Relaxed structures: amorphous SiO2/HfO2 with an oxide layer of 75% Nd and 25% Ti

Each slab has the added oxide between SiO2 below and HfO2 above. Learned potentials melted, quenched and relaxed it. DFT then relaxed only its middle, for up to 12 steps.

A slab (Hf24Nd6O109Si24Ti2), relaxed in r2SCAN:
165
Lattice="10.5 0 0 0 10.5 0 0 0 29" pbc="T T F"
O 4.682 3.587 5.134
O 3.889 1.062 5.219
O 7.399 4.626 5.246
O 5.248 6.187 5.212
O 4.439 8.883 5.309
O 2.062 2.992 5.571
Si 5.783 4.693 5.63
O 0.279 1.008 5.651
O 9.86 3.636 5.823
Si 3.622 2.554 5.858
O 8.658 9.953 5.907
O 9.553 6.292 5.981
Si 5.192 7.603 6.007
Si 4.602 10.347 6.016
Si 0.587 2.57 6.143
Si 8.778 4.847 6.147
O 6.201 0.14 6.183
O 6.732 8.081 6.284
O 0.325 8.695 6.418
Si 10.162 10.208 6.448
Si 7.301 9.563 6.686
Si 10.303 7.266 7.072
O 5.727 4.439 7.222
O 4.367 7.405 7.377
O 3.867 2.398 7.477
O 4.069 10.345 7.561
O 8.222 4.952 7.694
O 1.017 6.368 7.688
O 0.714 2.523 7.759
O 10.142 0.188 8.003
O 9.318 7.638 8.316
O 7.586 9.566 8.289
Si 6.739 4.906 8.38
Si 4.22 1.172 8.503
Si 10.347 1.604 8.77
Si 4.479 6.776 8.85
O 5.959 6.174 9.013
O 9.005 2.434 9.09
O 3.232 5.753 9.056
Si 1.655 6.14 9.134
O 5.692 1.226 9.255
Si 8.465 8.631 9.284
O 6.914 3.934 9.634
O 3.234 1.179 9.813
O 1.453 7.603 9.84
O 4.219 8.018 9.835
O 0.896 4.987 9.971
O 0.448 1.105 10.209
Si 8.192 3.187 10.274
O 7.528 7.788 10.297
O 9.317 9.583 10.269
Si 6.245 1.044 10.794
O 9.12 4.243 11.097
O 7.473 2.03 11.161
O 6.627 10.032 11.161
Si 10.32 10.447 11.183
Si 3.451 0.906 11.418
Si 0.027 5.061 11.368
Si 1.111 7.765 11.415
Si 3.999 8.282 11.397
Si 6.896 8.48 11.638
O 3.573 9.792 11.635
O 10.416 6.7 11.654
O 5.004 1.414 11.841
O 0.843 9.308 11.785
O 2.699 7.366 12.002
O 5.406 7.894 12.058
O 9.665 0.738 12.414
O 2.487 1.512 12.5
O 0.815 4.492 12.639
O 7.792 8.281 12.909
O 3.724 4.426 13.468
Ti 2.837 6.073 13.693
Si 9.23 0.643 13.996
Nd 1.673 2.942 14.064
O 1.173 6.919 14.132
O 7.643 0.757 14.258
O 4.214 6.983 14.416
Nd 5.239 1.045 14.528
O 9.711 9.681 14.542
O 10.25 1.624 14.832
O 3.353 9.771 14.936
Nd 7.815 8.522 15.092
O 2.455 5.064 15.523
O 5.804 9.599 15.457
Nd 1.162 9.332 15.609
O 3.128 2.178 15.738
Nd 4.723 4.904 15.723
Ti 4.343 8.441 15.67
O 10.27 4.2 15.835
Hf 0.653 5.912 15.793
O 5.915 2.807 16.059
O 6.058 7.076 16.139
O 9.855 7.503 16.181
O 2.586 7.632 16.331
Nd 9.877 2.346 17.117
O 1.107 0.665 17.481
Hf 2.788 1.914 17.646
O 7.935 8.803 17.725
O 4.544 0.759 17.768
O 7.846 1.2 17.807
O 4.432 8.6 17.773
Hf 6.048 2.132 17.938
O 4.458 6.043 17.883
O 0.889 6.114 17.912
O 7.967 6.234 17.962
O 0.94 8.656 18.009
Hf 6.258 7.494 18.098
Hf 9.614 7.59 18.199
O 1.442 3.287 18.279
O 4.157 3.319 18.254
Hf 2.679 7.436 18.285
O 9.496 3.82 18.976
O 6.46 3.777 19.068
Hf 7.965 10.269 19.319
Hf 0.78 4.764 19.377
Hf 4.601 4.847 19.426
Hf 4.48 10.034 19.403
Hf 0.912 10.192 19.386
Hf 8.005 4.976 19.465
O 6.232 8.995 19.565
O 9.611 9.023 19.633
O 2.759 8.882 19.708
O 2.692 0.963 19.757
O 9.773 0.974 19.815
O 2.7 5.851 19.806
O 6.148 1.014 19.854
O 6.158 6.22 19.867
O 9.732 6.238 19.902
O 0.949 5.044 21.514
O 4.447 5.043 21.513
O 7.943 5.045 21.516
O 0.958 10.294 21.51
O 4.46 10.293 21.515
O 7.954 10.296 21.511
O 0.951 2.323 21.704
O 4.452 2.322 21.711
O 7.951 2.326 21.707
O 0.952 7.572 21.708
O 4.454 7.573 21.71
O 7.953 7.573 21.709
Hf 2.701 1.209 21.994
Hf 6.202 1.209 21.997
Hf 9.701 1.21 21.99
Hf 2.702 6.459 21.995
Hf 6.201 6.458 21.998
Hf 9.701 6.459 21.997
Hf 0.949 3.794 23.097
Hf 4.448 3.797 23.099
Hf 7.948 3.795 23.101
Hf 0.955 9.047 23.096
Hf 4.457 9.046 23.1
Hf 7.955 9.046 23.098
O 6.2 2.648 23.525
O 9.701 2.648 23.521
O 2.696 2.651 23.52
O 2.697 5.094 23.471
O 6.192 5.091 23.474
O 9.694 5.091 23.47
O 2.704 7.903 23.52
O 6.206 7.899 23.525
O 9.706 7.9 23.524
O 2.706 10.345 23.471
O 6.207 10.342 23.473
O 9.704 10.342 23.463

A slab (Hf24Nd6O109Si24Ti2), relaxed in r2SCAN:
165
Lattice="10.5 0 0 0 10.5 0 0 0 29" pbc="T T F"
O 6.951 3.549 5.026
O 6.337 0.711 5.096
O 4.456 2.57 5.397
O 8.089 6.135 5.352
O 9.718 8.455 5.409
Si 6.037 2.273 5.537
O 7.079 8.586 5.578
O 1.895 8.942 5.56
O 0.237 0.528 5.703
Si 8.378 7.651 5.944
O 2.039 2.406 6.033
Si 7.242 4.876 5.998
Si 0.393 9.435 6.002
Si 6.135 9.835 6.017
O 3.613 6.975 6.088
O 4.548 9.423 6.067
O 5.799 5.492 6.392
Si 3.227 8.515 6.415
O 9.952 2.892 6.524
Si 0.662 1.818 6.609
Si 3.451 2.865 6.652
O 3.433 4.455 6.934
Si 4.321 5.8 6.958
O 6.229 2.314 7.135
O 8.01 4.345 7.343
O 8.595 7.397 7.531
O 6.647 10.227 7.515
O 0.296 9.447 7.615
Si 8.977 3.139 7.807
O 2.76 8.645 7.989
Si 6.831 1.205 8.136
O 3.767 2.085 8.07
O 0.946 1.65 8.22
O 8.358 1.677 8.238
O 4.397 6.359 8.455
Si 1.286 8.733 8.677
O 0.512 7.299 8.853
Si 9.356 7.379 8.961
O 9.943 3.461 9.11
O 5.974 1.407 9.482
Si 4.38 1.75 9.56
Si 0.204 2.045 9.624
O 6.081 7.857 9.713
O 8.698 8.65 9.825
O 8.445 6.316 9.89
Si 4.936 6.69 9.915
O 1.373 9.625 10.03
O 3.651 0.402 10.068
Si 7.519 7.646 10.399
O 1.558 1.853 10.642
O 5.657 5.451 10.62
O 9.681 1.435 10.674
O 4.273 2.865 10.738
O 3.607 7.197 10.698
Si 2.209 0.306 10.777
O 0.687 6.623 11.65
Nd 7.064 4.415 11.93
Ti 2.514 6.44 11.928
O 7.219 7.521 11.982
O 2.833 4.627 12.066
Si 3.897 3.423 12.234
O 7.76 2.183 12.382
O 2.349 10.47 12.353
Nd 10.109 2.474 12.645
O 9.346 4.843 12.556
O 8.09 9.893 12.79
Si 10.186 6.215 12.864
O 5.217 3.788 13.108
O 3.212 2.285 13.199
Si 7.458 0.836 13.261
Si 7.896 8.321 13.261
O 2.981 7.286 13.387
O 9.295 7.484 13.36
Si 2.469 0.893 13.702
O 5.958 0.722 13.761
O 0.727 5.93 14.107
O 0.972 1.312 14.167
O 8.64 1.228 14.465
O 6.995 8.225 14.561
O 0.943 9.044 14.761
O 3.397 0.395 14.927
Ti 1.89 7.59 14.906
O 9.775 3.489 15.188
Nd 4.968 2.281 15.269
Si 8.52 2.503 15.529
O 7.141 3.315 15.532
Nd 5.201 9.282 15.503
Hf 0.758 4.809 15.842
O 2.438 3.904 16.01
O 3.353 7.899 15.973
Nd 0.057 0.094 16.065
O 6.222 0.597 16.332
O 1.214 6.75 16.476
O 8.838 1.759 16.949
O 8.913 9.25 17.67
O 1.113 1.917 17.849
O 3.754 2.124 17.797
O 0.63 4.69 17.797
O 8.969 6.05 17.798
O 6.332 9.036 17.836
O 1.166 9.486 17.823
Nd 7.577 4.176 17.891
O 6.241 6.035 17.915
Hf 2.588 7.601 17.91
O 3.731 9.437 17.899
Hf 7.416 0.402 17.962
O 3.35 5.696 18.018
Hf 2.507 3.824 18.147
O 6.492 2.221 18.161
Hf 7.708 7.543 18.333
Hf 2.587 0.51 18.443
O 9.215 0.597 19.358
Hf 10.266 5.717 19.38
Hf 10.272 9.284 19.375
Hf 10.38 2.25 19.488
Hf 5.11 2.281 19.528
O 9.216 3.875 19.486
Hf 4.955 5.751 19.461
O 1.156 7.358 19.512
Hf 5.073 9.223 19.497
O 3.936 3.924 19.631
O 3.909 7.548 19.584
O 6.507 0.317 19.841
O 9.145 7.595 19.771
O 3.962 0.525 19.885
O 1.31 3.85 19.94
O 6.387 4.098 19.93
O 1.225 0.426 19.977
O 6.457 7.531 19.969
O 0.077 2.217 21.57
O 5.326 2.217 21.576
O 0.077 5.718 21.571
O 5.326 5.717 21.577
O 0.078 9.216 21.572
O 5.327 9.216 21.576
O 2.604 2.212 21.772
O 7.852 2.212 21.772
O 2.604 5.712 21.77
O 7.853 5.713 21.771
O 2.606 9.213 21.768
O 7.855 9.211 21.772
Hf 1.493 0.462 22.055
Hf 6.742 0.461 22.061
Hf 1.492 3.962 22.055
Hf 6.741 3.963 22.06
Hf 1.492 7.462 22.054
Hf 6.741 7.462 22.06
Hf 4.077 2.211 23.161
Hf 9.33 2.212 23.155
Hf 4.076 5.712 23.16
Hf 9.329 5.712 23.157
Hf 4.077 9.211 23.159
Hf 9.33 9.21 23.158
O 0.124 0.466 23.528
O 5.373 0.464 23.533
O 0.124 3.963 23.527
O 5.373 3.964 23.534
O 0.125 7.465 23.529
O 5.373 7.465 23.534
O 2.932 0.462 23.583
O 8.184 0.462 23.584
O 2.932 3.963 23.582
O 8.184 3.963 23.582
O 2.931 7.462 23.582
O 8.184 7.461 23.585

A slab (Hf24Nd6O109Si24Ti2), relaxed in r2SCAN:
165
Lattice="10.5 0 0 0 10.5 0 0 0 29" pbc="T T F"
O 7.549 8.555 5.1
O 10.416 8.448 5.236
O 9.002 6.321 5.281
O 5.518 10.246 5.444
O 6.22 2.295 5.631
Si 8.935 7.883 5.641
O 3.552 1.296 5.741
O 8.865 1.651 5.824
O 2.024 6.709 5.893
O 2.268 9.375 5.853
O 0.997 1.225 5.969
O 0.493 4.634 6.039
Si 5.123 1.172 6.121
O 8.237 4.099 6.091
Si 1.264 8.144 6.14
Si 6.49 9.203 6.178
Si 7.66 2.62 6.343
Si 9.44 5.14 6.309
Si 2.34 0.419 6.375
Si 10.136 1.412 6.794
Si 1.809 5.321 6.76
O 5.609 8.139 7.034
O 3.163 4.462 7.062
O 8.773 8.165 7.249
O 7.305 10.165 7.227
O 9.89 0.076 7.673
O 0.75 8.021 7.689
O 5.156 1.197 7.759
O 10.246 2.674 7.823
O 9.471 5.821 7.787
O 7.465 2.416 7.947
O 2.434 0.303 7.985
Si 8.641 9.618 7.951
O 1.423 5.681 8.313
O 5.323 3.706 8.459
Si 4.047 4.688 8.454
O 4.529 6.225 8.465
Si 0.167 6.698 8.485
Si 5.025 7.752 8.51
Si 6.013 2.256 8.656
O 3.753 8.69 8.926
Si 2.957 10.021 9.311
Si 10.313 2.498 9.529
O 6.287 7.911 9.482
O 8.502 9.495 9.559
O 3.286 4.467 9.817
O 1.344 2.771 10.016
O 10.298 6.908 10.07
O 3.936 0.454 10.201
O 9.794 1.125 10.193
O 5.929 1.988 10.217
O 9.361 3.564 10.335
O 1.805 9.534 10.26
Si 2.389 3.66 10.879
Si 6.501 7.509 11.03
Nd 7.584 0.573 11.105
Nd 10.422 9.507 11.14
Si 4.579 1.539 11.161
O 8.034 7.082 11.282
O 5.402 6.474 11.493
Si 9.525 6.535 11.525
O 3.529 2.664 11.571
O 6.287 9.027 11.787
Si 9.144 3.505 11.986
O 1.933 4.722 11.959
O 9.462 5.096 12.264
O 5.447 1.044 12.393
O 7.707 2.878 12.378
O 10.317 7.527 12.548
Nd 3.541 6.168 12.73
O 8.904 0.215 12.855
O 10.203 2.583 12.875
O 3.879 8.584 13.024
O 0.959 0.209 13.182
Si 5.466 8.849 13.223
Si 10.122 1.069 13.525
O 6.325 7.658 13.85
Nd 6.357 2.061 14.321
O 5.579 10.043 14.365
Nd 2.785 10.111 14.524
O 4.816 5.714 14.656
O 2.103 6.155 14.716
O 4.164 2.043 14.841
O 8.38 6.156 14.774
Nd 10.489 6.955 14.814
O 9.789 1.102 15.14
Ti 6.727 6.423 15.149
O 1.317 8.723 15.686
O 4.192 8.278 15.94
O 6.669 4.598 15.981
O 1.658 1.245 16.062
Hf 3.475 6.013 16.095
Ti 5.459 9.496 16.18
O 6.793 0.96 16.255
Si 0.118 1.111 16.545
O 6.766 7.966 16.458
Hf 3.368 2.227 16.569
O 3.118 4.17 16.825
O 4.104 0.185 16.909
O 10.196 2.378 17.442
O 10.26 6.978 17.393
O 10.413 10.228 17.487
Hf 1.251 8.366 17.622
O 5.139 2.858 17.784
O 5.085 6.246 17.774
O 2.537 6.814 17.835
Hf 6.392 4.568 17.869
Hf 6.615 1.357 18.142
O 5.962 9.783 18.196
Hf 6.572 7.792 18.446
O 7.664 3.179 18.544
O 7.668 6.013 18.582
O 2.968 1.533 18.753
O 2.525 9.223 18.863
Hf 4.072 10.241 19.143
O 8.232 0.884 19.174
Hf 9.518 2.795 19.249
Hf 9.505 6.556 19.194
O 8.26 8.405 19.266
Hf 3.768 6.303 19.387
Hf 9.592 10 19.393
Hf 3.853 3.134 19.499
O 2.689 4.686 19.688
O 10.187 4.689 19.686
O 0.233 8.199 19.731
O 5.28 4.719 19.805
O 5.061 8.056 19.812
O 0.148 1.205 19.912
O 5.323 1.314 19.865
O 4.105 2.967 21.484
O 9.357 2.97 21.474
O 4.106 6.464 21.483
O 9.358 6.463 21.473
O 4.11 9.964 21.482
O 9.361 9.962 21.473
O 1.385 2.958 21.675
O 6.632 2.963 21.679
O 1.385 6.458 21.678
O 6.634 6.461 21.679
O 1.388 9.959 21.672
O 6.635 9.961 21.674
Hf 0.275 1.208 21.957
Hf 5.522 1.211 21.967
Hf 0.272 4.709 21.96
Hf 5.52 4.713 21.969
Hf 0.275 8.208 21.958
Hf 5.523 8.212 21.967
Hf 2.856 2.958 23.068
Hf 8.11 2.962 23.061
Hf 2.857 6.458 23.068
Hf 8.111 6.46 23.062
Hf 2.857 9.958 23.065
Hf 8.111 9.96 23.059
O 4.153 1.212 23.439
O 9.405 1.214 23.427
O 4.151 4.713 23.442
O 9.403 4.714 23.435
O 4.153 8.21 23.439
O 9.405 8.21 23.43
O 1.711 1.206 23.489
O 6.966 1.211 23.489
O 1.71 4.706 23.491
O 6.963 4.711 23.492
O 1.711 8.21 23.489
O 6.965 8.213 23.49

A slab (Hf24Nd6O109Si24Ti2), relaxed in r2SCAN:
165
Lattice="10.5 0 0 0 10.5 0 0 0 29" pbc="T T F"
O 5.884 4.93 5.234
O 6.747 2.186 5.32
O 7.482 9.965 5.386
O 4.007 6.961 5.519
O 6.456 7.503 5.532
O 4.28 2.982 5.683
O 2.08 8.963 5.726
O 2.395 1.121 5.802
Si 5.82 3.424 5.89
O 1.711 3.65 5.886
O 1.597 6.34 5.856
Si 5.43 6.338 5.962
Si 7.099 0.85 6.187
Si 2.645 7.499 6.208
O 8.898 7.745 6.245
Si 7.484 8.54 6.198
Si 2.865 2.581 6.323
O 9.919 5.189 6.306
Si 1.023 4.974 6.497
Si 1.762 10.338 6.557
O 0.201 0.15 6.886
O 5.765 0.5 7.086
Si 9.241 6.435 7.135
O 8.332 1.097 7.207
O 6.34 3.605 7.431
O 5.428 6.012 7.577
O 7.07 8.876 7.746
O 7.943 5.783 7.826
O 2.886 7.628 7.813
O 3.097 2.569 7.922
Si 9.657 0.679 8.017
O 2.472 10.2 8.001
O 1.308 4.886 8.099
Si 6.574 5.019 8.213
O 10.321 6.966 8.256
Si 6.027 9.979 8.337
Si 3.154 8.936 8.735
O 10.076 2.051 8.811
O 4.735 9.194 8.865
Si 0.791 6.028 9.166
O 9.313 10.056 9.159
Si 3.292 2.72 9.463
O 6.529 0.215 9.677
O 4.723 2.094 9.814
O 3.466 4.262 9.814
O 6.353 4.928 9.797
O 2.147 6.485 9.979
O 2.021 2.043 10.173
O 2.579 9.027 10.238
Si 0.402 1.927 10.283
O 10.383 5.365 10.328
Si 5.521 1.01 10.651
Si 3.036 5.414 10.814
Si 9.642 9.732 10.768
O 0.122 0.536 11.04
O 10.145 8.236 10.98
Si 6.08 5.496 11.302
O 4.346 0.201 11.441
O 10.498 3.062 11.38
O 4.427 5.883 11.527
Si 3.23 9.482 11.627
Si 0.381 4.607 11.667
O 6.978 6.714 11.736
O 6.467 1.58 11.795
O 1.992 4.838 11.938
O 8.609 9.871 12.088
O 6.236 4.217 12.293
O 4.135 8.43 12.386
O 2.167 10.071 12.714
Nd 8.869 7.499 12.793
Si 6.562 2.766 12.911
O 10.092 5.173 12.946
O 8.135 2.668 13.331
Nd 5.027 10.391 13.896
O 5.491 2.335 14.017
Nd 4.081 6.891 14.038
Nd 9.083 0.455 14.102
O 0.701 8.245 14.147
Si 1.75 9.462 14.206
Hf 9.091 4.147 14.435
O 7.966 5.875 14.406
O 5.928 8.192 14.707
O 3.168 9.011 14.876
O 1.001 0.239 14.966
O 7.016 0.18 15.116
O 8.745 8.707 15.138
O 10.094 2.446 15.206
O 2.409 6.086 15.316
O 7.54 3.643 15.696
O 5.026 5.29 15.664
O 4.212 0.723 15.782
O 2.429 3.025 15.903
Ti 7.071 8.925 15.875
Ti 1.145 1.793 16.148
Hf 6.926 5.681 16.1
O 9.648 4.975 16.263
Nd 0.494 7.041 16.28
Nd 5.603 2.45 16.383
Hf 3.12 4.744 16.616
O 7.076 7.351 17.216
Hf 3.816 10.111 17.346
O 5.84 9.445 17.36
Hf 8.806 3.404 17.45
O 2.52 8.353 17.456
O 2.002 0.678 17.573
O 7.518 1.769 17.727
O 0.102 2.288 17.699
O 1.592 5.274 17.724
O 7.048 4.606 17.853
O 4.411 4.024 18.025
O 4.792 1.196 18.344
O 10.125 7.745 18.354
O 4.496 6.598 19
Hf 6.025 8.064 19.009
O 9.643 0.125 19.146
O 9.442 4.306 19.078
Hf 0.873 1.044 19.212
Hf 6.47 1.04 19.255
Hf 2.858 7.819 19.267
O 4.282 9.21 19.323
Hf 0.787 4.594 19.431
Hf 5.762 4.743 19.371
Hf 9.845 8.82 19.82
O 1.61 2.833 19.924
O 6.9 6.4 19.936
O 1.437 9.587 19.898
O 7.168 9.628 19.879
O 6.648 2.915 19.969
O 1.654 6.355 20.041
O 0.402 1.084 21.565
O 5.653 1.081 21.567
O 0.398 4.571 21.575
O 5.649 4.571 21.569
O 0.4 8.07 21.565
O 5.651 8.071 21.562
O 2.926 1.074 21.756
O 8.176 1.078 21.763
O 2.923 4.57 21.769
O 8.174 4.574 21.772
O 2.922 8.068 21.753
O 8.174 8.076 21.76
Hf 1.811 9.822 22.042
Hf 1.806 2.821 22.055
Hf 7.058 2.825 22.057
Hf 1.806 6.318 22.054
Hf 7.058 6.324 22.052
Hf 7.061 9.826 22.05
Hf 4.392 1.071 23.146
Hf 9.646 1.075 23.15
Hf 4.391 8.069 23.142
Hf 9.642 8.074 23.147
Hf 4.394 4.569 23.152
Hf 9.642 4.574 23.158
O 0.434 2.821 23.529
O 5.682 2.823 23.526
O 0.433 6.326 23.526
O 5.682 6.323 23.518
O 0.434 9.826 23.509
O 5.682 9.822 23.514
O 3.243 2.817 23.581
O 8.494 2.824 23.586
O 3.244 6.324 23.578
O 8.493 6.329 23.58
O 3.244 9.819 23.567
O 8.495 9.825 23.578

A slab (Hf24Nd6O109Si24Ti2), relaxed in r2SCAN:
165
Lattice="10.5 0 0 0 10.5 0 0 0 29" pbc="T T F"
O 0.84 8.941 5.067
O 9.098 7.178 5.309
O 3.725 9.862 5.33
O 5.346 7.885 5.386
O 6.382 10.398 5.521
O 1.665 0.791 5.634
O 8.989 4.465 5.571
O 8.192 1.866 5.726
O 2.261 3.598 5.798
O 4.191 5.452 5.762
O 6.791 5.821 5.787
Si 9.937 8.491 5.846
Si 2.143 9.735 5.771
O 8.937 9.77 5.935
Si 5.168 9.394 5.954
Si 8.383 5.905 6.056
Si 7.77 0.373 6.234
Si 5.375 6.476 6.184
Si 1.586 2.216 6.396
Si 9.028 3.075 6.423
O 0.037 2.566 6.602
Si 2.922 4.879 6.59
O 1.899 6.135 6.829
O 2.336 8.826 7.132
O 10.449 7.977 7.3
Si 1.474 7.513 7.609
O 5.347 9.317 7.582
O 8.534 5.994 7.681
O 7.542 0.557 7.83
O 2.355 1.893 7.782
O 5.153 6.781 7.782
O 8.458 3.424 7.921
O 3.437 4.273 8.021
Si 5.214 8.133 8.697
Si 2.932 2.97 8.836
Si 8.52 4.809 8.791
O 1.757 7.169 9.168
Si 7.562 10.055 9.197
O 6.713 8.605 9.327
O 9.856 4.581 9.635
O 9.143 9.715 9.595
O 7.19 4.969 9.702
O 3.988 8.361 9.69
O 1.807 3.734 9.826
O 3.979 2.299 9.852
O 1.41 9.535 9.953
Si 2.427 8.257 10.218
O 6.975 0.563 10.301
Si 10.412 9.64 10.6
Si 0.513 4.22 10.671
Si 7.275 5.49 11.248
O 8.424 6.669 11.195
Si 3.831 2.052 11.475
O 10.442 0.408 11.599
O 0.488 5.62 11.573
O 10.333 8.317 11.584
O 2.407 1.272 11.706
O 0.293 3.014 11.739
O 2.53 7.809 11.737
Si 6.616 0.57 11.877
O 5.913 6.008 11.867
Si 9.858 6.79 11.909
O 5.089 1.16 11.982
O 8.129 4.328 12.03
Si 0.897 1.565 12.22
O 3.726 3.424 12.291
Nd 3.562 5.733 12.293
O 6.728 9.616 12.522
O 7.769 1.543 12.597
Si 7.789 3.125 13.067
O 6.238 3.363 13.268
O 9.56 6.873 13.514
O 0.79 1.496 13.828
O 1.882 6.068 13.924
Nd 7.522 8.366 14.069
Nd 0.989 8.55 14.217
O 8.819 3.227 14.316
Ti 4.827 3.293 14.345
O 4.31 5.016 14.369
O 9.305 9.561 14.472
O 3.569 1.858 14.762
Nd 0.066 5.041 14.801
O 3.497 8.523 14.995
Nd 9.24 1.104 15.34
Ti 1.982 1.622 15.453
O 5.978 9.926 15.535
O 5.735 7.303 15.688
O 5.835 3.208 15.815
O 1.166 3.251 15.822
Nd 3.223 6.291 15.791
Si 4.895 8.753 15.758
O 1.1 10.46 15.841
O 0.816 6.987 15.919
O 7.645 1.309 17.347
O 10.089 5.042 17.411
O 4.701 8.793 17.409
O 2.268 1.63 17.529
O 10.209 1.607 17.516
O 4.776 5.205 17.483
O 2.12 5.195 17.643
O 7.323 5.199 17.569
O 10.084 8.671 17.647
O 5.04 1.616 17.715
O 2.1 8.554 17.735
O 7.306 8.578 17.667
Hf 5.969 3.48 17.765
Hf 6.151 10.426 17.824
Hf 0.848 3.384 17.918
Hf 6.136 6.851 17.853
Hf 0.855 10.281 17.927
Hf 0.723 6.924 17.953
Hf 3.571 1.615 19.136
Hf 8.74 1.59 19.077
Hf 8.693 5.07 19.076
Hf 8.692 8.638 19.14
Hf 3.463 5.169 19.167
O 4.613 6.953 19.242
Hf 3.469 8.671 19.178
O 9.854 3.361 19.323
O 4.577 3.45 19.315
O 9.761 6.811 19.342
O 7.321 3.296 19.426
O 4.655 10.329 19.367
O 9.861 10.401 19.39
O 7.326 10.411 19.549
O 2.08 3.365 19.557
O 2.061 6.843 19.626
O 7.285 6.829 19.578
O 2.113 10.416 19.567
O 3.211 1.613 21.25
O 8.46 1.624 21.242
O 3.213 5.119 21.248
O 8.463 5.11 21.241
O 3.209 8.615 21.249
O 8.458 8.612 21.241
O 0.686 1.617 21.436
O 5.934 1.617 21.436
O 0.689 5.118 21.441
O 5.936 5.116 21.434
O 0.683 8.617 21.436
O 5.932 8.617 21.437
Hf 1.805 3.367 21.732
Hf 7.057 3.367 21.727
Hf 1.805 6.868 21.734
Hf 7.052 6.867 21.724
Hf 1.803 10.367 21.732
Hf 7.049 10.367 21.724
Hf 4.471 1.615 22.832
Hf 9.718 1.616 22.826
Hf 4.473 5.115 22.83
Hf 9.718 5.114 22.828
Hf 4.468 8.615 22.833
Hf 9.716 8.615 22.825
O 3.182 3.368 23.202
O 8.429 3.369 23.203
O 3.179 6.868 23.205
O 8.427 6.864 23.194
O 3.177 10.365 23.204
O 8.426 10.368 23.19
O 0.371 3.365 23.256
O 5.624 3.366 23.255
O 0.368 6.868 23.257
O 5.622 6.865 23.253
O 0.366 10.366 23.254
O 5.619 10.367 23.256
